Crystal record: Ag2Au2SnPbO4 (C2)

This crystal was derived from AgAuPbO2 (C2/c; itself a constructed crystal) by replacing 50% of the Pb by Sn in an ordered pattern.

The geometry is from r2SCAN (our DFT code, 500 eV cutoff) under symmetry constraints. Single-point runs followed with the hybrid HSE06 (VASP). Values from PBEsol (our DFT code) and the machine-learned potential MACE-MPA-0 follow a separate relaxation.

Computing times, on virtual CPUs of a shared AMD EPYC server
Method | k-points | One run
r2SCAN (our DFT code) | 5×5×5 | 1.9 min on 1 CPU
PBEsol (our DFT code) | 5×5×5 | 61 s on 1 CPU
LAK (VASP) | 5×5×5 | not given
DD-r2SCANH (our DFT code) | 3×3×3 | 94 s on 1 CPU
HSE06 (VASP) | 3×3×3 | not given
MACE-MPA-0 | n/a | under 1 s on 1 CPU
One run is the wall time to compute the 10-atom cell from scratch, at fixed geometry with those k-points, plus any analysis of its bands, orbitals and charges, which differs between methods. One run of DD-r2SCANH (our DFT code) leaves out the run for its permittivity.

Spin-orbit coupling is left out of the properties listed below, though the crystal holds Pb.

The crystal is monoclinic, C2 (No. 5), with a = 8.388 Å, b = 9.103 Å, c = 6.051 Å, β = 131.3°. Its sites are O 4c (0.312, 0.943, 0.006), 4c (0.313, 0.052, 0.487); Ag 4c (0.246, 0.251, 0.245); Au 4c (0.001, 0.996, 0.248); Sn 2b (0, 0.392, 1/2); Pb 2a (0, 0.622, 0). Sn has 4 O at 2.10 to 2.33 Å; Pb has 4 O at 2.28 to 2.47 Å.

Property | Method and value
Band gap (eV) | r2SCAN gives 1.01, HSE06 gives 1.56, PBEsol gives 0.42
Formation energy (eV/atom) | r2SCAN gives −0.630, PBEsol gives −0.543, MACE-MPA-0 gives −0.639
Volume per atom (Å³) | r2SCAN gives 17.36, PBEsol gives 16.72, MACE-MPA-0 gives 18.10
Bulk modulus (GPa) | PBEsol gives 60, MACE-MPA-0 gives 36
Harmonic-mean electron mass (m_e) | r2SCAN gives 0.442, PBEsol gives 0.412
Shear modulus (GPa) | PBEsol gives 16, MACE-MPA-0 gives 12

In r2SCAN the gap is indirect; the valence edge is mainly Au d and O p.

At 0 K, r2SCAN finds no imaginary vibration at the zone centre. Its r2SCAN energy of mixing from AgAuPbO2 and AgAuSnO2 in the C2/c structure is −4 meV/atom.